Relaxed structures: HfGe2 on CdSe(000-1)

The contact is strained to fit the semiconductor's face, in one or more orientations, and the learned potential PET-MAD chose the terminations. DFT then relaxed each cell, with the semiconductor's middle held.

A periodic cell with two interfaces (Cd35Ge36Hf24Se42), relaxed in r2SCAN:
137
Lattice="6.5192 3.7639 0 -8.6923 7.5277 0 1.1298 -0.2013 39.9927" pbc="T T T"
Cd 2.173 1.255 1.332
Cd -4.346 5.019 1.332
Cd 0 5.018 1.332
Cd 4.346 5.018 1.332
Cd -2.173 8.782 1.332
Se -2.173 3.764 2.212
Se 2.173 3.764 2.212
Se 6.519 3.764 2.212
Se -4.346 7.528 2.212
Se 0 7.528 2.212
Cd -2.173 3.764 4.877
Cd 2.173 3.764 4.877
Cd 6.519 3.764 4.877
Cd -4.346 7.528 4.877
Cd 0 7.528 4.877
Se 2.173 1.255 5.757
Se -4.346 5.019 5.757
Se 0 5.019 5.757
Se 4.346 5.019 5.757
Se -2.173 8.782 5.757
Cd 2.158 1.267 8.415
Cd -4.389 5.037 8.421
Cd -0.009 4.962 8.416
Cd -2.156 8.672 8.399
Cd 4.318 5.053 8.451
Se 6.471 3.689 9.116
Se -2.218 3.797 9.35
Se 2.153 3.76 9.361
Se -4.354 7.529 9.38
Se 0.021 7.48 9.378
Cd 0.981 2.804 11.621
Cd -7.771 7.615 11.664
Cd -0.013 8.914 11.684
Cd -1.534 4.426 11.918
Cd -3.371 7.769 11.925
Se -3.85 5.284 13.906
Se -2.034 2.15 13.964
Se 1.342 4.122 14.023
Se -0.478 7.211 13.951
Se -5.608 8.514 13.988
Se -2.426 10.399 14.022
Hf -1.28 4.689 14.991
Hf -6.346 5.98 15.019
Hf -3.075 7.836 14.98
Hf 0.52 1.589 15.063
Hf 3.797 3.45 15.113
Hf 2.011 6.604 15.078
Ge -4.71 6.909 17.141
Ge -1.452 8.791 17.146
Ge 2.163 2.513 17.188
Ge -0.369 3.151 17.187
Ge -2.897 3.777 17.17
Ge 5.432 4.405 17.195
Ge 2.892 5.03 17.227
Ge 0.355 5.656 17.16
Ge -2.173 6.279 17.153
Ge -7.247 7.539 17.187
Ge 1.08 8.174 17.188
Ge -3.979 9.405 17.201
Hf -3.808 5.347 19.338
Hf -0.551 7.228 19.337
Hf -2 2.211 19.366
Hf 1.26 4.095 19.362
Hf -5.615 8.473 19.352
Hf -2.357 10.357 19.353
Ge 0.539 1.578 20.132
Ge 3.798 3.458 20.138
Ge -1.277 4.724 20.13
Ge -6.34 5.966 20.132
Ge 1.982 6.606 20.14
Ge -3.083 7.848 20.129
Ge 2.164 2.518 21.879
Ge -2.906 3.777 21.882
Ge 5.425 4.402 21.881
Ge 0.353 5.659 21.882
Ge -4.716 6.907 21.878
Ge -1.455 8.79 21.877
Hf -0.369 3.147 22.676
Hf 2.888 5.029 22.674
Hf -2.182 6.283 22.676
Hf -7.248 7.537 22.676
Hf 1.079 8.165 22.681
Hf -3.993 9.417 22.669
Ge 3.795 3.459 24.846
Ge 1.258 4.086 24.838
Ge -3.812 5.343 24.841
Ge 4.519 5.974 24.834
Ge -0.549 7.221 24.837
Ge -3.09 7.855 24.849
Ge -5.624 8.477 24.834
Ge -2.359 10.361 24.826
Ge 0.534 1.58 24.863
Ge -1.28 4.721 24.861
Ge 1.988 6.59 24.86
Ge 0.175 9.729 24.866
Hf 2.191 2.528 26.943
Hf -2.906 3.774 26.938
Hf 5.406 4.382 26.929
Hf 0.356 5.655 26.937
Hf -4.699 6.93 26.945
Hf -1.481 8.786 26.93
Se -0.389 3.16 28.085
Se 2.904 5.001 28.103
Se -2.201 6.312 28.105
Se -7.259 7.531 28.068
Se 1.082 8.14 28.086
Se -3.981 9.431 28.099
Cd 3.306 3.592 30.566
Cd -3.188 7.31 30.586
Cd -0.98 3.546 30.736
Cd 1.143 7.387 30.727
Cd -7.499 7.366 30.768
Se -3.161 4.808 31.569
Se 5.483 4.79 31.557
Se 1.156 4.869 31.569
Se -5.319 8.622 31.567
Se -1.061 8.605 31.559
Cd -3.216 4.817 34.236
Cd 1.13 4.817 34.236
Cd 5.476 4.817 34.236
Cd -5.389 8.581 34.236
Cd -1.043 8.581 34.236
Se -1.043 3.563 35.116
Se 3.303 3.563 35.116
Se -7.562 7.326 35.116
Se -3.216 7.326 35.116
Se 1.13 7.326 35.116
Cd -1.043 3.563 37.781
Cd 3.303 3.563 37.781
Cd -7.562 7.326 37.781
Cd -3.216 7.326 37.781
Cd 1.13 7.326 37.781
Se -3.216 4.817 38.66
Se 1.13 4.817 38.66
Se 5.476 4.817 38.66
Se -5.389 8.581 38.66
Se -1.043 8.581 38.66

A periodic cell with two interfaces (Cd35Ge37Hf24Se41), relaxed in r2SCAN:
137
Lattice="6.5192 3.7639 0 -8.6923 7.5277 0 2.5459 -2.045 39.745" pbc="T T T"
Cd 2.173 1.255 1.332
Cd -4.346 5.018 1.332
Cd 0 5.018 1.332
Cd 4.346 5.018 1.332
Cd -2.173 8.782 1.332
Se -2.173 3.764 2.212
Se 2.173 3.764 2.212
Se 6.519 3.764 2.212
Se -4.346 7.528 2.212
Se 0 7.528 2.212
Cd -2.173 3.764 4.877
Cd 2.173 3.764 4.877
Cd 6.519 3.764 4.877
Cd -4.346 7.528 4.877
Cd 0 7.528 4.877
Se 2.173 1.255 5.757
Se -4.346 5.019 5.757
Se 0 5.018 5.757
Se 4.346 5.018 5.757
Se -2.173 8.782 5.757
Cd 2.177 1.241 8.405
Cd -4.318 5.007 8.411
Cd -0.029 4.972 8.406
Cd 4.319 5.007 8.433
Cd -2.102 8.791 8.401
Se -4.316 7.528 9.248
Se 2.161 3.738 9.291
Se 6.514 3.78 9.31
Se 0.041 7.466 9.294
Se -2.179 3.754 9.365
Cd -1.726 10.18 11.673
Cd -0.727 7.639 11.833
Cd 2.288 3.11 11.865
Cd -2.292 4.57 11.902
Cd -4.278 7.312 11.891
Se 1.553 0.401 13.736
Se 4.873 2.349 13.733
Se -0.208 3.491 13.72
Se -5.26 4.726 13.739
Se 3.06 5.425 13.687
Ge -2.033 6.579 13.899
Hf -0.953 1.022 14.838
Hf 2.33 2.906 14.814
Hf 0.529 5.985 14.824
Hf -4.564 7.275 14.78
Hf -1.298 9.159 14.808
Hf -2.76 4.111 14.853
Ge -1.116 5.067 16.95
Ge -6.199 6.318 16.937
Ge -2.929 8.207 16.921
Ge 3.23 1.305 16.959
Ge 0.689 1.932 16.953
Ge -1.848 2.56 16.992
Ge 6.488 3.187 16.971
Ge 3.951 3.821 16.956
Ge 1.417 4.441 16.98
Ge -3.665 5.702 16.959
Ge 2.126 6.942 16.964
Ge -0.402 7.571 16.956
Hf 1.597 0.356 19.142
Hf 4.854 2.241 19.145
Hf -2.031 6.635 19.137
Hf -0.216 3.495 19.163
Hf -5.291 4.755 19.154
Hf 3.042 5.379 19.16
Ge -0.939 0.983 19.901
Ge 2.32 2.865 19.892
Ge -2.753 4.127 19.892
Ge 0.504 6.008 19.892
Ge -4.562 7.26 19.889
Ge -1.305 9.14 19.889
Ge 3.223 1.297 21.665
Ge -1.846 2.555 21.668
Ge 6.486 3.179 21.666
Ge 1.41 4.436 21.663
Ge -3.66 5.69 21.666
Ge -0.399 7.573 21.668
Hf 0.69 1.927 22.43
Hf 3.947 3.806 22.425
Hf -1.124 5.063 22.431
Hf -6.191 6.316 22.433
Hf 2.135 6.946 22.427
Hf -2.934 8.199 22.426
Ge 1.596 0.355 24.623
Ge -0.938 0.986 24.587
Ge 4.852 2.243 24.607
Ge 2.317 2.865 24.595
Ge -0.217 3.497 24.624
Ge -2.753 4.126 24.596
Ge -5.282 4.743 24.62
Ge 3.045 5.372 24.607
Ge 0.506 6.002 24.602
Ge -2.031 6.637 24.62
Ge -4.564 7.258 24.599
Ge -1.3 9.138 24.599
Hf 3.243 1.319 26.7
Hf -1.866 2.534 26.689
Hf 6.46 3.173 26.689
Hf 1.44 4.443 26.7
Hf -3.657 5.691 26.697
Hf -0.396 7.57 26.696
Se 0.681 1.92 27.827
Se -1.142 5.077 27.845
Se -6.189 6.292 27.846
Se 3.962 3.816 27.862
Se 2.153 6.915 27.865
Se -2.951 8.229 27.865
Cd 4.756 1.709 30.34
Cd 2.555 5.522 30.328
Cd 0.44 1.763 30.521
Cd -6.129 5.549 30.482
Cd -1.734 5.471 30.488
Se -1.786 2.952 31.315
Se 2.622 3.02 31.32
Se 6.879 3.004 31.316
Se -3.914 6.734 31.325
Se 0.401 6.795 31.326
Cd -1.8 2.974 33.988
Cd 2.546 2.974 33.988
Cd 6.892 2.974 33.988
Cd -3.973 6.737 33.988
Cd 0.373 6.737 33.988
Se 0.373 1.719 34.868
Se 4.719 1.719 34.868
Se -6.146 5.483 34.868
Se -1.8 5.483 34.868
Se 2.546 5.483 34.868
Cd 0.373 1.719 37.533
Cd 4.719 1.719 37.533
Cd -6.146 5.483 37.533
Cd -1.8 5.483 37.533
Cd 2.546 5.483 37.533
Se -1.8 2.974 38.413
Se 2.546 2.974 38.413
Se 6.892 2.974 38.413
Se -3.973 6.737 38.413
Se 0.373 6.737 38.413

A periodic cell with two interfaces (Cd49Ge64Hf38Se57), relaxed in r2SCAN:
208
Lattice="6.5192 3.7639 0 -10.8653 11.2916 0 -4.8139 1.4459 43.1806" pbc="T T T"
Cd -4.346 5.018 1.332
Cd 0 5.019 1.332
Cd 4.346 5.019 1.332
Cd -6.519 8.782 1.332
Cd -2.173 8.782 1.332
Cd -8.692 12.546 1.332
Cd -4.346 12.546 1.332
Se -2.173 3.764 2.212
Se 2.173 3.764 2.212
Se -4.346 7.528 2.212
Se 0 7.528 2.212
Se -10.865 11.292 2.212
Se -6.519 11.292 2.212
Se -2.173 11.292 2.212
Cd -2.173 3.764 4.877
Cd 2.173 3.764 4.877
Cd -4.346 7.528 4.877
Cd 0 7.528 4.877
Cd -10.865 11.292 4.877
Cd -6.519 11.292 4.877
Cd -2.173 11.292 4.877
Se -4.346 5.018 5.757
Se 0 5.019 5.757
Se 4.346 5.019 5.757
Se -6.519 8.782 5.757
Se -2.173 8.782 5.757
Se -8.692 12.546 5.757
Se -4.346 12.546 5.757
Cd -4.351 5.048 8.408
Cd 0.03 5.048 8.403
Cd 4.386 5.038 8.402
Cd -6.582 8.751 8.424
Cd -2.143 8.854 8.418
Cd -8.673 12.531 8.408
Cd -4.273 12.545 8.419
Se -2.163 3.8 9.209
Se 2.208 3.761 9.201
Se -4.334 7.58 9.208
Se -6.471 11.283 9.211
Se 0.011 7.543 9.293
Se -10.85 11.301 9.298
Se -2.18 11.292 9.502
Cd 2.259 3.708 11.836
Cd -2.187 3.878 11.847
Cd -4.217 7.647 11.834
Cd -6.354 11.354 11.837
Cd 0.111 7.453 11.948
Cd -10.872 11.439 11.955
Cd -2.169 11.295 12.253
Se -4.34 5.192 12.732
Se -8.537 12.483 12.735
Se -2.268 1.413 12.795
Se 0.088 4.866 12.784
Se -6.42 8.846 12.827
Se -2.041 8.645 12.994
Se -4.398 12.739 12.993
Ge -0.091 1.554 15.227
Ge 1.281 6.7 15.237
Hf -4.613 5.476 15.434
Hf -8.444 12.115 15.435
Hf -2.665 2.169 15.493
Hf 0.527 4.167 15.493
Hf -1.337 7.43 15.483
Hf -6.526 8.798 15.467
Hf -5.113 13.978 15.47
Ge -2.047 4.812 15.824
Ge 3.129 3.378 15.851
Ge -7.222 6.25 15.895
Ge -3.969 8.147 15.894
Ge -9.08 9.467 15.894
Ge -5.808 11.341 15.889
Ge -3.772 3.802 17.588
Ge -0.369 5.757 17.631
Ge -2.35 9.057 17.619
Ge -12.597 11.893 17.631
Ge -4.216 12.284 17.617
Ge -9.482 13.686 17.585
Ge -5.548 7.118 17.69
Ge -7.489 10.484 17.684
Hf -1.148 3.198 18.449
Hf 2.172 4.977 18.442
Hf -2.967 6.39 18.435
Hf -8.147 7.86 18.418
Hf 0.231 8.31 18.426
Hf -4.918 9.724 18.422
Hf -10.086 11.132 18.417
Hf -6.831 13.09 18.427
Ge -2.75 2.208 20.589
Ge 0.513 4.087 20.589
Ge -2.062 4.784 20.608
Ge -4.626 5.477 20.587
Ge -7.219 6.193 20.581
Ge 1.2 6.669 20.6
Ge -1.379 7.367 20.591
Ge -3.954 8.076 20.579
Ge -6.535 8.787 20.577
Ge -9.124 9.497 20.569
Ge -3.274 10.668 20.572
Ge -5.863 11.384 20.569
Ge -8.453 12.109 20.572
Ge -11.033 12.797 20.593
Ge -5.194 13.973 20.576
Ge -7.771 14.681 20.596
Hf -5.59 7.141 22.742
Hf -7.49 10.435 22.727
Hf -4.227 12.312 22.736
Hf -3.7 3.858 22.778
Hf -0.434 5.741 22.768
Hf -2.33 9.027 22.752
Hf -12.652 11.853 22.756
Hf -9.4 13.725 22.76
Ge -10.07 11.136 23.426
Ge -6.811 13.022 23.425
Ge -1.113 3.151 23.478
Ge 2.145 5.03 23.473
Ge -3.016 6.442 23.506
Ge -8.17 7.845 23.473
Ge 0.247 8.327 23.512
Ge -4.906 9.728 23.467
Ge -6.534 8.781 25.237
Ge -11.697 10.198 25.199
Ge -8.443 12.084 25.197
Ge -2.745 2.214 25.256
Ge 0.515 4.093 25.264
Ge -4.641 5.501 25.313
Ge -1.382 7.38 25.3
Ge -3.276 10.669 25.257
Hf -9.121 9.505 25.93
Hf -5.866 11.384 25.926
Hf -11.02 12.78 25.928
Hf -7.756 14.664 25.921
Hf -2.054 4.8 25.992
Hf -7.229 6.194 25.991
Hf 1.188 6.674 25.981
Hf -3.951 8.092 25.981
Ge -1.119 3.15 28.107
Ge -3.704 3.854 28.138
Ge 2.152 5.017 28.094
Ge -5.582 7.146 28.131
Ge -8.162 7.843 28.106
Ge -4.91 9.744 28.104
Ge -7.488 10.433 28.088
Ge -10.069 11.144 28.075
Ge -12.652 11.857 28.073
Ge -4.221 12.312 28.096
Ge -6.812 13.029 28.052
Ge -9.402 13.733 28.091
Ge -6.294 4.534 28.238
Ge -0.436 5.747 28.223
Ge -2.986 6.464 28.233
Ge -2.322 9.014 28.224
Hf -11.724 10.196 30.15
Hf -2.731 2.135 30.227
Hf 0.53 4.073 30.196
Hf -4.641 5.512 30.224
Hf -6.555 8.834 30.237
Hf -3.275 10.684 30.199
Hf -8.417 12.106 30.158
Se -2.118 4.608 31.27
Se -7.171 6.374 31.3
Se -4.134 8.279 31.332
Se -9.136 9.514 31.281
Se -5.919 11.508 31.308
Se -10.999 12.753 31.274
Se -7.687 14.585 31.281
Se 1.381 6.438 31.353
Cd -7.018 5.396 33.837
Cd 1.699 5.392 33.838
Cd -6.961 12.748 33.765
Cd -2.503 5.152 33.863
Cd -4.793 8.869 33.861
Cd -9.136 9.045 33.965
Cd -11.227 12.782 33.978
Se -9.081 14.114 34.745
Se -2.573 2.668 34.799
Se -4.723 6.368 34.767
Se -0.492 6.625 34.756
Se -6.918 10.234 34.764
Se -11.349 10.256 34.754
Se -2.711 10.296 34.77
Cd -2.641 2.701 37.424
Cd -9.16 6.464 37.424
Cd -4.814 6.464 37.424
Cd -0.468 6.464 37.424
Cd -11.333 10.228 37.424
Cd -6.987 10.228 37.424
Cd -9.16 13.992 37.424
Se -6.987 5.21 38.304
Se -2.641 5.21 38.304
Se 1.705 5.21 38.304
Se -9.16 8.974 38.304
Se -4.814 8.974 38.304
Se -11.333 12.738 38.304
Se -6.987 12.738 38.304
Cd -6.987 5.21 40.969
Cd -2.641 5.21 40.969
Cd 1.705 5.21 40.969
Cd -9.16 8.974 40.969
Cd -4.814 8.974 40.969
Cd -11.333 12.738 40.969
Cd -6.987 12.738 40.969
Se -2.641 2.701 41.848
Se -9.16 6.464 41.848
Se -4.814 6.464 41.848
Se -0.468 6.464 41.848
Se -11.333 10.228 41.848
Se -6.987 10.228 41.848
Se -9.16 13.992 41.848
